Relaxed point defects in AgCuHgSiSe4 (I-4)

Each is one defect in a periodic cell, named by the atoms that it adds and removes. Nearby atoms may have rearranged, and its site needn't be the most stable one. Unless it was free, the lattice is the bulk crystal's, which may come from another functional.

One Se vacancy (Ag6Cu6Hg6Se23Si6, charge +2), relaxed in r2SCAN:
47
Lattice="2.9323 -8.797 -5.6034 2.9323 8.797 -5.6034 8.797 -2.9323 5.6034" pbc="T T T"
Si 8.783 -0.029 -8.433
Hg 5.747 -2.868 -8.331
Se 4.298 -4.648 -6.953
Se 7.535 -1.333 -6.999
Se 4.303 1.218 -7.031
Cu 5.621 -0.44 -6.08
Cu 5.803 -5.874 -5.573
Cu 5.823 5.839 -5.571
Ag 8.87 -3.071 -5.49
Ag 3.003 -2.813 -5.526
Se 12.943 -4.314 -4.255
Se 10.607 -1.595 -4.267
Se 4.641 -7.438 -4.181
Se 7.033 -4.34 -4.179
Se 4.615 4.281 -4.214
Se 4.724 -1.401 -4.145
Hg 2.948 -5.838 -2.809
Si 11.759 -2.97 -2.832
Si 5.879 -2.896 -2.831
Hg 2.777 -0.04 -2.843
Hg 8.791 -5.88 -2.704
Hg 9.179 -0.359 -2.446
Si 5.53 3.309 -2.443
Se 7.342 4.137 -1.479
Se 10.382 -9.988 -1.383
Se 7.273 -7.71 -1.392
Se 4.456 -4.065 -1.421
Se 10.351 -4.106 -1.403
Se 1.369 -1.793 -1.385
Se 7.205 -1.678 -1.354
Se 4.436 1.721 -1.36
Se 10.283 1.787 -1.42
Ag 6.235 -5.61 -0.466
Ag 11.646 -0.003 -0.058
Cu 8.88 -8.794 0.009
Cu 8.784 -2.9 -0.029
Ag 0.038 -0.01 -0.035
Cu 8.751 2.937 0.048
Ag 5.854 0.043 0.107
Se 4.095 -1.39 1.345
Se 10.017 -7.219 1.37
Se 7.592 -4.468 1.407
Se 9.969 -1.361 1.399
Se 7.594 1.402 1.438
Hg 5.943 -2.769 2.677
Si 8.797 -5.883 2.763
Si 8.8 0.025 2.818

One Se vacancy (Ag6Cu6Hg6Se23Si6, charge -2), relaxed in r2SCAN:
47
Lattice="2.9323 -8.797 -5.6034 2.9323 8.797 -5.6034 8.797 -2.9323 5.6034" pbc="T T T"
Ag 5.901 -0.023 -11.137
Hg 5.911 -3.054 -8.658
Si 8.836 -0.08 -8.404
Hg 5.79 2.905 -8.286
Se 7.519 -1.423 -7.098
Se 4.319 -4.674 -6.999
Se 4.341 1.131 -6.853
Cu 5.883 -0.334 -5.8
Ag 2.983 -2.925 -5.561
Cu 5.838 5.822 -5.56
Cu 5.825 -5.837 -5.531
Cu 11.758 -0.115 -5.468
Ag 8.901 -2.759 -5.207
Hg 7.668 0.961 -4.334
Se 12.903 -4.33 -4.181
Se 4.727 4.169 -4.215
Se 4.669 -7.429 -4.095
Se 7.059 -4.33 -4.137
Se 4.706 -1.548 -4.12
Se 10.558 -1.38 -3.838
Hg 8.898 -5.877 -2.826
Si 11.755 -2.924 -2.756
Si 6.062 2.793 -2.765
Si 11.698 2.915 -2.754
Si 5.926 -2.92 -2.696
Hg 2.996 0.08 -2.645
Hg 8.719 5.761 -2.632
Se 7.359 -1.63 -1.553
Se 10.214 1.697 -1.598
Se 10.364 -10.032 -1.37
Se 7.387 -7.731 -1.444
Se 1.412 -1.74 -1.388
Se 4.501 -4.162 -1.335
Se 10.363 -4.132 -1.343
Se 4.483 1.794 -1.267
Se 7.137 4.228 -1.169
Ag 6.152 -5.838 -0.19
Ag 5.921 -0.064 -0.054
Ag 11.608 0.134 -0.064
Cu 8.829 2.934 -0.09
Cu 8.731 -2.86 -0.045
Se 10.018 -7.226 1.43
Se 7.614 -4.434 1.449
Se 4.171 -1.424 1.387
Se 10.012 -1.406 1.425
Se 7.662 1.344 1.385
Si 8.813 -0.036 2.826

One Se vacancy (Ag6Cu6Hg6Se23Si6, charge -1, atomic moments summing to 0.6 μB), relaxed in r2SCAN:
47
Lattice="2.9323 -8.797 -5.6034 2.9323 8.797 -5.6034 8.797 -2.9323 5.6034" pbc="T T T"
Hg 5.855 -2.992 -8.495
Si 8.854 -0.072 -8.399
Hg 5.819 2.914 -8.308
Se 4.332 -4.699 -6.973
Se 7.568 -1.404 -7.03
Se 4.338 1.134 -6.908
Cu 5.851 -0.351 -5.849
Cu 5.882 5.821 -5.558
Ag 2.972 8.747 -5.559
Cu 5.837 -5.887 -5.535
Ag 3.005 -2.915 -5.549
Cu 11.801 -0.115 -5.462
Ag 8.903 -2.865 -5.217
Hg 7.22 1.326 -4.33
Se 12.917 -4.342 -4.185
Se 4.69 4.239 -4.182
Se 4.675 -7.461 -4.11
Se 7.054 -4.371 -4.133
Se 4.725 -1.539 -4.117
Se 10.538 -1.41 -3.91
Hg 8.886 -5.897 -2.777
Si 11.731 -2.93 -2.786
Si 5.948 -2.922 -2.705
Hg 2.954 0.047 -2.707
Si 5.912 2.948 -2.684
Si 11.717 2.892 -2.741
Hg 8.798 5.801 -2.709
Se 7.389 -1.64 -1.572
Se 10.25 1.659 -1.581
Se 10.384 -10.03 -1.361
Se 7.377 -7.743 -1.394
Se 1.436 -1.761 -1.378
Se 4.513 -4.165 -1.35
Se 10.376 -4.146 -1.348
Se 4.507 1.745 -1.287
Se 7.207 4.207 -1.23
Ag 6.144 -5.844 -0.195
Cu 8.741 -2.879 -0.06
Ag 11.646 0.083 -0.051
Cu 8.868 2.904 -0.087
Ag 5.981 -0.096 -0.044
Se 10.039 -7.228 1.427
Se 7.639 -4.461 1.438
Se 4.193 -1.418 1.393
Se 10.009 -1.411 1.413
Se 7.664 1.354 1.402
Si 8.821 -0.039 2.822

One Si vacancy (Ag6Cu6Hg6Se24Si5, charge -4), loosely relaxed in r2SCAN:
47
Lattice="2.9323 -8.797 -5.6034 2.9323 8.797 -5.6034 8.797 -2.9323 5.6034" pbc="T T T"
Hg 6.064 -3.074 -8.772
Si 8.801 -0.037 -8.398
Hg 5.86 2.914 -8.23
Se 4.322 -4.652 -7.032
Se 7.414 -1.245 -7.047
Se 4.285 1.154 -6.89
Ag 8.895 -3.038 -5.719
Cu 5.867 -5.958 -5.629
Ag 2.951 -2.911 -5.618
Cu 6.008 0.006 -5.581
Cu 5.74 5.908 -5.594
Ag 14.621 -2.933 -5.548
Ag 8.67 2.836 -5.459
Ag 2.943 3.088 -5.495
Se 7.029 -4.315 -4.226
Se 4.672 -1.56 -4.178
Se 10.594 -1.609 -4.214
Se 4.836 4.238 -4.229
Se 4.625 -7.405 -4.129
Se 12.923 -4.368 -4.133
Se 6.93 1.548 -4.104
Hg 8.742 0.064 -3.248
Hg 8.808 -5.894 -2.935
Si 11.762 -2.95 -2.753
Si 5.861 -2.932 -2.793
Hg 3.085 0.095 -2.411
Hg 8.691 5.773 -2.379
Se 1.341 -1.686 -1.458
Se 10.336 1.729 -1.486
Se 7.182 3.978 -1.496
Se 10.361 -9.954 -1.42
Se 7.238 -7.563 -1.411
Se 10.303 -4.113 -1.408
Se 7.228 -1.698 -1.437
Se 4.526 1.899 -1.445
Se 4.478 -4.083 -1.347
Ag 5.722 0.081 -0.091
Cu 8.782 3.027 -0.1
Cu 8.795 -8.752 -0.013
Cu 8.74 -2.87 -0.009
Se 7.634 1.37 1.332
Se 10.025 -7.259 1.429
Se 7.583 -4.48 1.376
Se 4.139 -1.384 1.437
Se 9.999 -1.378 1.415
Si 8.757 -5.855 2.755
Si 8.834 0.023 2.766

One Si vacancy (Ag6Cu6Hg6Se24Si5, charge -3, atomic moments summing to 0.8 μB), loosely relaxed in r2SCAN:
47
Lattice="2.9323 -8.797 -5.6034 2.9323 8.797 -5.6034 8.797 -2.9323 5.6034" pbc="T T T"
Hg 6.047 -3.079 -8.676
Si 8.802 -0.024 -8.39
Hg 5.861 2.915 -8.239
Se 4.326 -4.651 -7.021
Se 7.422 -1.244 -7.024
Se 4.27 1.155 -6.91
Cu 5.887 -5.975 -5.652
Ag 8.903 -3.063 -5.724
Cu 5.964 -0.006 -5.586
Cu 5.786 5.913 -5.57
Ag 14.628 -2.928 -5.549
Ag 2.908 3.067 -5.512
Ag 8.692 2.855 -5.445
Se 4.792 4.249 -4.265
Se 7.035 -4.32 -4.23
Se 4.657 -1.568 -4.175
Se 10.578 -1.608 -4.22
Se 4.634 -7.4 -4.133
Se 12.932 -4.365 -4.14
Se 6.935 1.541 -4.146
Hg 8.728 0.055 -3.223
Hg 8.804 -5.901 -2.917
Si 11.746 -2.956 -2.765
Si 5.868 -2.933 -2.801
Hg 3.076 0.082 -2.43
Hg 8.728 5.802 -2.385
Se 10.319 1.727 -1.47
Se 4.523 1.913 -1.502
Se 7.21 3.994 -1.537
Se 10.377 -9.938 -1.404
Se 7.238 -7.558 -1.396
Se 4.494 -4.093 -1.353
Se 10.295 -4.119 -1.411
Se 1.353 -1.705 -1.419
Se 7.224 -1.686 -1.434
Ag 5.705 0.1 -0.118
Cu 8.779 3.031 -0.105
Cu 8.793 -8.754 -0.01
Ag 11.729 -5.847 -0.015
Cu 8.736 -2.866 -0.016
Se 7.63 1.372 1.322
Se 10.021 -7.265 1.442
Se 7.6 -4.47 1.403
Se 4.157 -1.37 1.444
Se 10.002 -1.395 1.422
Si 8.768 -5.86 2.773
Si 8.836 0.024 2.759

One interstitial Se atom (Ag6Cu6Hg6Se25Si6, charge -2), loosely relaxed in r2SCAN:
49
Lattice="2.9323 -8.797 -5.6034 2.9323 8.797 -5.6034 8.797 -2.9323 5.6034" pbc="T T T"
Hg 5.879 -2.652 -7.86
Se 4.359 1.363 -7.148
Se 7.618 -1.108 -6.817
Se 3.746 -5.186 -6.113
Ag 3.15 -2.727 -5.963
Cu 5.991 -5.795 -5.679
Ag 9.083 -3.063 -5.744
Cu 5.804 0.119 -5.732
Ag 2.926 2.691 -5.466
Se 4.974 4.314 -4.369
Se 7.114 -4.195 -4.317
Se 4.664 -1.442 -4.265
Se 7.101 1.5 -4.252
Se 4.849 -7.554 -4.235
Se 12.912 -4.115 -4.189
Se 10.465 -1.43 -4.214
Se 1.937 4.219 -3.48
Hg 2.883 -5.829 -3.301
Hg 8.709 -5.818 -2.89
Si 5.858 -2.876 -2.917
Si 11.7 -2.793 -2.865
Hg 2.804 0.004 -2.854
Si 5.936 2.954 -2.923
Si 11.612 2.958 -2.863
Si 5.988 -8.872 -2.839
Hg 8.771 0.075 -2.789
Hg 8.647 5.721 -2.592
Se 4.446 -4.132 -1.655
Se 4.419 1.784 -1.576
Se 10.174 -10.086 -1.474
Se 10.311 -4.024 -1.48
Se 7.263 -7.591 -1.421
Se 1.301 -1.736 -1.43
Se 7.166 -1.7 -1.439
Se 10.399 1.69 -1.396
Se 7.35 3.797 -1.317
Ag 5.753 -5.84 -0.162
Cu 3.043 -2.864 -0.205
Cu 8.603 -3.036 -0.091
Ag 5.742 0.102 -0.058
Ag 11.725 -11.634 -0.043
Cu 8.824 -8.763 -0.019
Cu 9.223 2.608 0.534
Se 9.893 -7.002 1.242
Se 7.411 -4.508 1.383
Se 9.731 -1.575 1.415
Se 4.2 -1.483 1.383
Se 7.444 1.336 1.494
Si 8.849 0.071 2.949

One interstitial Se atom (Ag6Cu6Hg6Se25Si6, charge -1, atomic moments summing to 0.8 μB), loosely relaxed in r2SCAN:
49
Lattice="2.9323 -8.797 -5.6034 2.9323 8.797 -5.6034 8.797 -2.9323 5.6034" pbc="T T T"
Hg 5.951 -2.674 -8.05
Se 4.32 1.377 -7.089
Se 7.536 -1.13 -6.835
Se 3.861 -5.158 -6.293
Ag 3.207 -2.739 -6.025
Cu 6.021 -5.857 -5.683
Ag 8.999 -3.038 -5.657
Cu 5.804 0.137 -5.7
Ag 3.01 2.793 -5.337
Se 7.089 -4.251 -4.28
Se 12.847 -4.021 -4.261
Se 4.683 -1.476 -4.264
Se 4.786 -7.499 -4.211
Se 10.474 -1.396 -4.243
Se 7.128 1.498 -4.235
Se 4.94 4.282 -4.169
Hg 2.881 -5.803 -3.179
Si 5.856 -2.9 -2.888
Si 11.68 -2.746 -2.86
Si 5.926 -8.865 -2.832
Hg 8.698 -5.779 -2.767
Hg 2.883 -0.104 -2.766
Hg 8.783 0.032 -2.796
Si 5.984 2.863 -2.823
Hg 8.743 5.748 -2.65
Se 4.443 -4.136 -1.587
Se 10.229 -10.076 -1.488
Se 10.34 -4.011 -1.457
Se 4.491 1.694 -1.487
Se 10.406 1.698 -1.488
Se 7.24 -7.63 -1.415
Se 1.291 -1.787 -1.428
Se 7.202 -1.731 -1.435
Se 7.377 3.887 -1.281
Cu 2.936 -2.96 -0.152
Ag 5.78 -5.85 -0.143
Ag 0.043 0.088 -0.069
Cu 8.868 -8.755 -0.049
Cu 8.69 -2.976 -0.043
Ag 5.733 -0.087 0.004
Cu 8.912 2.749 0.337
Se 9.991 -7.029 1.19
Se 7.478 -4.507 1.331
Se 4.089 -1.529 1.418
Se 9.87 -1.561 1.473
Se 7.337 1.299 1.509
Se 10.471 1.59 1.778
Si 8.723 -5.871 2.669
Si 8.855 0.069 2.873

One interstitial Ag atom (Ag7Cu6Hg6Se24Si6, charge +1), relaxed in r2SCAN:
49
Lattice="2.9323 -8.797 -5.6034 2.9323 8.797 -5.6034 8.797 -2.9323 5.6034" pbc="T T T"
Hg 5.97 -2.829 -8.439
Se 4.438 -4.492 -7.032
Se 7.382 -1.055 -7.029
Se 4.29 1.265 -7.015
Cu 5.895 -5.774 -5.671
Ag 2.935 -2.918 -5.563
Cu 5.805 0.076 -5.621
Ag 8.719 -2.716 -5.533
Ag 8.821 2.916 -5.467
Ag 3.086 8.613 -5.422
Se 10.613 -1.48 -4.276
Se 4.632 -7.261 -4.243
Se 7.099 -4.272 -4.22
Se 12.884 -4.319 -4.23
Se 4.685 -1.53 -4.213
Se 7.045 1.538 -4.174
Se 4.669 4.302 -4.225
Si 5.784 -8.671 -2.871
Si 11.761 -2.879 -2.852
Hg 8.805 4.804 -2.927
Hg 2.928 -5.823 -2.774
Hg 8.86 -5.765 -2.797
Si 5.89 -2.906 -2.827
Hg 8.844 -0.074 -2.828
Hg 2.918 -0.017 -2.819
Si 5.762 2.863 -2.813
Se 7.247 -7.532 -1.461
Se 10.305 1.803 -1.484
Se 4.585 -4.164 -1.411
Se 10.404 -4.058 -1.415
Se 1.422 -1.787 -1.43
Se 7.207 -1.648 -1.398
Se 4.439 1.684 -1.378
Se 7.018 4.111 -1.289
Se 10.714 -9.933 -1.248
Cu 8.854 -8.793 -0.217
Cu 8.89 -2.727 -0.152
Cu 2.947 -3.077 -0.123
Ag 11.686 0.101 -0.052
Cu 8.745 2.978 -0.068
Ag 5.857 0.014 0.154
Se 7.865 -4.5 1.226
Se 3.888 -1.325 1.294
Se 10.022 -7.304 1.352
Se 10.057 -1.327 1.401
Se 7.653 1.404 1.429
Si 8.884 -5.926 2.755
Ag 5.834 -1.203 2.831
Si 8.951 0.098 2.826

One interstitial Hg atom (Ag6Cu6Hg7Se24Si6, charge +2), relaxed in r2SCAN:
49
Lattice="2.9323 -8.797 -5.6034 2.9323 8.797 -5.6034 8.797 -2.9323 5.6034" pbc="T T T"
Se 4.27 1.273 -7.062
Se 7.46 -0.913 -6.994
Se 4.168 -4.951 -6.913
Ag 8.816 -2.841 -5.765
Cu 6.005 -5.885 -5.608
Cu 5.702 0.069 -5.591
Ag 8.741 2.917 -5.636
Se 4.78 4.004 -4.456
Se 12.839 -4.02 -4.412
Se 7.114 -4.245 -4.322
Se 4.644 -1.622 -4.3
Se 10.434 -1.43 -4.25
Se 4.71 -7.345 -4.234
Se 7.135 1.41 -4.23
Si 5.995 -8.648 -2.864
Hg 8.81 -5.791 -2.92
Si 5.881 -2.95 -2.88
Si 11.626 -2.771 -2.862
Si 5.919 2.746 -2.861
Hg 4.411 5.933 -2.928
Hg 13.127 -5.923 -2.823
Hg 2.956 -5.806 -2.806
Hg 2.937 -0.162 -2.828
Si 11.705 2.886 -2.83
Hg 8.797 5.672 -2.827
Hg 8.793 -0.037 -2.658
Se 7.337 -7.469 -1.451
Se 10.338 -4.085 -1.486
Se 4.431 1.669 -1.503
Se 10.186 -10.102 -1.425
Se 4.512 -4.108 -1.445
Se 1.368 -1.807 -1.4
Se 7.223 -1.785 -1.414
Se 10.284 1.788 -1.387
Se 7.166 4.051 -1.427
Ag 0.175 0.121 -0.181
Ag 11.646 -5.866 -0.091
Ag 11.497 -0.075 -0.067
Ag 5.819 -0.023 -0.102
Cu 8.77 -8.749 -0.047
Cu 8.76 -2.982 -0.043
Cu 2.962 -2.906 -0.012
Cu 8.759 2.957 0.076
Se 7.599 -4.554 1.346
Se 9.98 -7.273 1.383
Se 9.941 -1.516 1.418
Se 4.159 -1.385 1.42
Se 7.574 1.295 1.363
Si 8.655 -0.197 2.759

One interstitial Si atom (Ag6Cu6Hg6Se24Si7, charge +4), loosely relaxed in r2SCAN:
49
Lattice="2.9323 -8.797 -5.6034 2.9323 8.797 -5.6034 8.797 -2.9323 5.6034" pbc="T T T"
Hg 5.875 -2.974 -8.406
Si 8.639 0.01 -8.364
Se 4.339 -4.678 -6.967
Se 7.325 -1.194 -6.981
Se 4.345 1.327 -7.02
Cu 5.706 5.506 -6
Cu 5.787 -6.026 -5.672
Cu 5.802 0.066 -5.667
Ag 2.993 -3.032 -5.48
Ag 2.995 3.033 -5.55
Ag 8.688 -2.796 -5.448
Ag 8.764 3.057 -5.295
Ag 3.013 8.313 -5.274
Se 6.843 -4.299 -4.35
Se 4.581 -7.503 -4.258
Se 4.622 -1.47 -4.241
Se 10.542 -1.52 -4.224
Se 7.036 1.53 -4.222
Se 4.724 4.393 -4.187
Se 12.763 -4.469 -4.103
Hg 8.785 -4.708 -2.855
Si 5.794 -2.845 -2.862
Hg 2.912 0.037 -2.855
Hg 2.983 -5.818 -2.804
Si 11.809 -2.817 -2.815
Hg 8.816 0.047 -2.826
Si 5.81 2.883 -2.838
Hg 8.866 4.861 -2.794
Si 8.783 -8.832 -2.632
Se 10.331 -10.175 -1.484
Se 7.231 -7.475 -1.518
Se 1.416 -1.737 -1.477
Se 7.259 -1.71 -1.484
Se 10.389 1.741 -1.46
Se 4.619 -4.207 -1.435
Se 4.449 1.697 -1.434
Se 10.572 -4.018 -1.25
Se 6.988 4.123 -1.247
Cu 8.991 3.279 -0.431
Cu 8.759 -8.827 -0.15
Ag 5.876 -0.007 -0.152
Cu 8.882 -2.765 -0.134
Se 10.001 -7.347 1.328
Se 7.856 -4.475 1.257
Se 10.024 -1.304 1.361
Se 4.377 -1.333 1.755
Se 7.306 1.301 1.795
Si 8.892 -5.94 2.732
Si 8.906 -0.044 2.858

Se in place of one Ag atom (Ag5Cu6Hg6Se25Si6, charge +1), loosely relaxed in r2SCAN:
48
Lattice="2.9323 -8.797 -5.6034 2.9323 8.797 -5.6034 8.797 -2.9323 5.6034" pbc="T T T"
Hg 6.095 -3.163 -8.289
Hg 5.654 3.092 -8.173
Se 4.304 -4.664 -6.991
Se 7.413 -1.205 -7.038
Se 4.28 1.181 -6.95
Cu 5.868 -5.886 -5.658
Ag 8.768 -2.942 -5.594
Cu 5.877 -0.009 -5.632
Ag 8.78 2.923 -5.574
Se 14.331 -2.385 -5.068
Se 4.773 4.271 -4.28
Se 7.065 -4.366 -4.213
Se 4.696 -1.571 -4.237
Se 10.535 -1.554 -4.248
Se 7.085 1.49 -4.212
Se 12.988 -4.323 -4.149
Se 4.734 -7.283 -4.033
Hg 8.75 5.634 -2.951
Si 5.922 -8.873 -2.828
Hg 8.826 -5.89 -2.801
Si 5.878 -2.952 -2.842
Si 11.705 -2.896 -2.811
Hg 8.809 -0.057 -2.779
Si 5.88 2.859 -2.829
Hg 2.909 -0.17 -2.727
Se 10.236 -9.95 -1.578
Se 4.455 1.691 -1.456
Se 10.354 1.724 -1.462
Se 7.219 -7.588 -1.431
Se 4.509 -4.113 -1.393
Se 10.349 -4.119 -1.43
Se 1.266 -1.743 -1.384
Se 7.223 -1.74 -1.403
Se 7.212 4.093 -1.387
Cu 8.755 -8.794 -0.09
Cu 2.922 -2.861 -0.122
Cu 8.821 -2.883 -0.056
Cu 8.887 2.991 -0.05
Ag 11.712 -5.842 0.019
Ag 11.698 0.044 0.036
Ag 5.898 0.069 0.023
Se 9.974 -7.286 1.319
Se 7.667 -4.509 1.311
Se 4.169 -1.416 1.352
Se 10.042 -1.422 1.403
Se 7.688 1.431 1.375
Si 8.832 -5.899 2.746
Si 8.862 -0.01 2.736

Se in place of one Cu atom (Ag6Cu5Hg6Se25Si6, charge +3), loosely relaxed in r2SCAN:
48
Lattice="2.9323 -8.797 -5.6034 2.9323 8.797 -5.6034 8.797 -2.9323 5.6034" pbc="T T T"
Hg 5.966 -2.923 -8.604
Se 4.35 1.226 -7.362
Se 7.354 -1.099 -7.242
Se 4.337 -4.471 -7.042
Ag 8.564 -2.863 -5.83
Cu 5.786 -5.693 -5.611
Cu 5.902 5.791 -5.61
Ag 3.122 -2.686 -5.473
Ag 8.658 2.606 -5.487
Se 5.551 -0.04 -4.871
Se 10.51 -1.687 -4.462
Se 12.917 -4.381 -4.378
Se 4.626 4.197 -4.36
Se 4.727 -7.413 -4.333
Se 7.117 -4.285 -4.173
Se 7.095 1.371 -3.723
Se 4.462 -1.606 -3.452
Hg 3.053 -5.775 -2.983
Si 11.748 -2.971 -2.991
Si 5.91 -8.848 -2.946
Si 5.74 3.011 -2.761
Hg 8.769 -5.852 -2.683
Si 6.052 -3.073 -2.587
Hg 9.373 -0.326 -2.584
Hg 2.409 0.326 -2.388
Se 10.37 -9.942 -1.492
Se 7.191 4.223 -1.496
Se 7.234 -7.653 -1.44
Se 10.426 -4.121 -1.444
Se 10.331 1.778 -1.396
Se 4.571 -4.283 -1.302
Se 1.33 -1.834 -1.348
Se 7.401 -1.728 -1.294
Se 4.389 1.815 -1.316
Ag 11.752 -0.178 -0.253
Ag 5.915 0.08 -0.101
Cu 8.632 2.955 -0.076
Ag 11.701 -11.678 -0.031
Cu 8.825 -8.808 -0.046
Cu 8.907 -3.002 0.052
Se 4.198 -1.376 1.247
Se 10.046 -7.199 1.294
Se 7.572 -4.579 1.318
Se 9.979 -1.248 1.356
Se 7.544 1.452 1.403
Si 8.794 -5.917 2.732
Hg 5.939 -2.904 2.651
Si 8.807 0.137 2.783

Se in place of one Cu atom (Ag6Cu5Hg6Se25Si6, charge +1), relaxed in r2SCAN:
48
Lattice="2.9323 -8.797 -5.6034 2.9323 8.797 -5.6034 8.797 -2.9323 5.6034" pbc="T T T"
Se 7.52 -1.465 -7.561
Se 4.349 1.225 -7.282
Se 4.239 -4.658 -6.958
Se 5.606 -0.604 -6.303
Ag 8.691 -2.78 -5.587
Cu 5.828 -5.723 -5.538
Ag 3.018 2.793 -5.536
Ag 8.743 2.773 -5.289
Se 12.875 -4.291 -4.298
Se 4.735 4.302 -4.253
Se 4.687 -7.39 -4.249
Se 10.461 -1.465 -4.192
Se 7.062 -4.238 -4.142
Se 6.871 1.502 -4.08
Se 4.505 -1.627 -3.899
Hg 2.61 5.492 -3.204
Hg 3.254 -5.518 -2.973
Si 6.005 -8.703 -2.892
Si 11.611 -2.97 -2.909
Hg 8.821 -5.854 -2.805
Hg 8.726 0.16 -2.76
Si 5.909 -2.918 -2.659
Si 11.78 2.917 -2.739
Si 5.9 3.007 -2.72
Hg 8.853 5.803 -2.74
Hg 2.95 0.167 -2.564
Se 10.317 -9.988 -1.382
Se 7.225 -7.521 -1.366
Se 10.332 -4.11 -1.393
Se 1.42 -1.743 -1.333
Se 7.316 -1.699 -1.332
Se 10.436 1.683 -1.326
Se 4.491 1.9 -1.273
Se 7.239 4.218 -1.298
Se 4.632 -4.154 -1.19
Ag 5.894 0.063 -0.058
Cu 8.807 2.892 -0.064
Cu 8.76 -8.771 -0.041
Ag 11.684 -5.83 0.046
Cu 3.013 -2.893 0.019
Cu 8.796 -2.938 0.046
Se 9.984 -7.301 1.44
Se 7.642 -4.537 1.443
Se 4.247 -1.345 1.393
Se 7.616 1.391 1.413
Se 9.994 -1.41 1.46
Si 8.762 -0.016 2.816
Ag 8.803 -2.914 5.579

Ag in place of one Se atom (Ag7Cu6Hg6Se23Si6, charge +1), relaxed in r2SCAN:
48
Lattice="2.9323 -8.797 -5.6034 2.9323 8.797 -5.6034 8.797 -2.9323 5.6034" pbc="T T T"
Hg 5.878 -2.895 -8.483
Si 8.815 -0.049 -8.397
Hg 5.845 2.924 -8.308
Se 4.318 -4.646 -7.048
Se 7.539 -1.354 -6.982
Se 4.331 1.136 -6.949
Cu 5.704 -0.442 -5.853
Ag 2.942 2.934 -5.604
Cu 5.949 5.827 -5.555
Cu 11.827 -0.059 -5.512
Cu 5.629 -5.799 -5.442
Ag 8.867 -2.958 -5.309
Se 12.861 -4.354 -4.206
Se 4.717 4.262 -4.227
Se 4.595 -7.501 -4.131
Se 7.033 -4.387 -4.146
Se 4.624 -1.554 -4.076
Se 10.545 -1.467 -4.085
Hg 8.833 0.969 -3.564
Ag 6.228 0.531 -3.193
Hg 8.872 -5.938 -2.799
Si 11.718 -2.926 -2.796
Si 5.905 -2.972 -2.73
Hg 2.753 0.147 -2.655
Si 5.816 2.924 -2.715
Hg 8.764 5.874 -2.728
Se 7.344 -1.653 -1.589
Se 10.38 -10.008 -1.379
Se 7.324 -7.705 -1.385
Se 10.3 -4.108 -1.407
Se 10.432 1.766 -1.429
Se 4.54 -4.205 -1.323
Se 1.473 -1.75 -1.331
Se 4.333 1.872 -1.26
Se 7.192 4.158 -1.342
Ag 5.862 -0.009 -0.207
Ag 6.081 -5.898 -0.068
Ag 11.728 -5.821 -0.081
Cu 8.781 2.893 -0.107
Cu 8.725 -2.876 -0.045
Ag 11.69 5.785 0.012
Se 7.591 1.333 1.344
Se 10.074 -7.215 1.416
Se 4.188 -1.363 1.388
Se 9.963 -1.364 1.357
Se 7.624 -4.444 1.451
Si 8.882 -5.83 2.821
Si 8.776 -0.005 2.786

Ag in place of one Se atom (Ag7Cu6Hg6Se23Si6, charge -1), relaxed in r2SCAN:
48
Lattice="2.9323 -8.797 -5.6034 2.9323 8.797 -5.6034 8.797 -2.9323 5.6034" pbc="T T T"
Hg 5.864 -2.842 -8.269
Se 4.28 -4.679 -6.965
Se 4.284 1.165 -7.012
Se 7.607 -1.244 -6.865
Cu 5.495 -0.624 -6.115
Ag 3.005 -2.816 -5.573
Cu 5.804 -5.88 -5.544
Ag 8.942 -3.145 -5.455
Ag 2.972 2.899 -5.47
Ag 8.758 2.76 -5.378
Ag 6.553 1.146 -4.491
Se 12.943 -4.383 -4.192
Se 7 -4.332 -4.172
Se 10.584 -1.591 -4.195
Se 4.555 4.49 -4.16
Se 4.623 -7.444 -4.139
Se 4.678 -1.483 -4.056
Hg 8.999 0.739 -3.467
Si 5.745 2.871 -2.997
Hg 8.843 -5.863 -2.852
Si 11.724 -2.967 -2.853
Si 5.904 -8.789 -2.794
Hg 2.955 -5.79 -2.72
Si 5.936 -2.913 -2.705
Hg 8.777 5.798 -2.679
Hg 2.909 0.202 -2.623
Se 7.357 -1.623 -1.548
Se 7.217 4.007 -1.485
Se 10.333 -9.973 -1.391
Se 7.288 -7.559 -1.427
Se 10.335 -4.126 -1.411
Se 1.479 -1.667 -1.388
Se 4.567 -4.181 -1.273
Se 4.484 1.825 -1.296
Se 10.526 1.795 -1.334
Cu 8.722 -2.891 -0.084
Ag 5.891 -0.071 -0.055
Cu 8.819 2.913 -0.061
Cu 8.794 -8.761 0.028
Cu 2.976 -2.929 -0.003
Ag 11.702 5.85 0.001
Se 10.044 -7.202 1.416
Se 7.633 -4.469 1.42
Se 4.16 -1.377 1.43
Se 9.946 -1.398 1.401
Se 7.615 1.364 1.361
Si 8.874 -5.804 2.841
Si 8.786 0.005 2.795

Cu in place of one Se atom (Ag6Cu7Hg6Se23Si6, charge +1), loosely relaxed in r2SCAN:
48
Lattice="2.9323 -8.797 -5.6034 2.9323 8.797 -5.6034 8.797 -2.9323 5.6034" pbc="T T T"
Hg 5.899 -2.911 -8.479
Si 8.838 -0.056 -8.398
Hg 5.854 2.934 -8.323
Se 4.337 -4.648 -7.029
Se 7.554 -1.355 -6.986
Se 4.363 1.136 -6.962
Cu 5.786 -0.363 -5.799
Ag 3.016 -2.834 -5.633
Cu 5.969 5.804 -5.553
Cu 5.681 -5.806 -5.455
Cu 11.85 -0.082 -5.479
Ag 8.937 -2.929 -5.318
Se 7.072 -4.36 -4.17
Se 12.879 -4.382 -4.218
Se 4.748 4.21 -4.243
Se 4.634 -7.496 -4.141
Se 4.704 -1.435 -4.016
Se 10.553 -1.438 -4.026
Hg 8.379 1.093 -3.561
Cu 5.952 0.514 -2.983
Hg 8.856 -5.908 -2.758
Si 11.737 -2.932 -2.815
Si 5.954 -2.94 -2.743
Hg 2.577 0.101 -2.661
Si 5.831 2.858 -2.736
Hg 8.764 5.854 -2.73
Se 7.395 -1.61 -1.615
Se 10.337 1.687 -1.544
Se 10.387 -10.021 -1.375
Se 7.347 -7.731 -1.37
Se 4.572 -4.179 -1.356
Se 10.34 -4.106 -1.385
Se 7.186 4.114 -1.357
Se 1.429 -1.82 -1.311
Se 4.344 1.768 -1.324
Ag 5.915 -0.029 -0.194
Ag 6.124 -5.883 -0.11
Cu 8.738 -2.865 -0.06
Ag 11.743 0.029 -0.075
Cu 8.797 2.861 -0.122
Ag 11.708 5.788 0.028
Se 9.963 -1.322 1.33
Se 10.103 -7.197 1.389
Se 7.632 -4.438 1.441
Se 4.205 -1.374 1.381
Se 7.586 1.353 1.375
Si 8.84 -5.878 2.798
Si 8.774 0.005 2.8
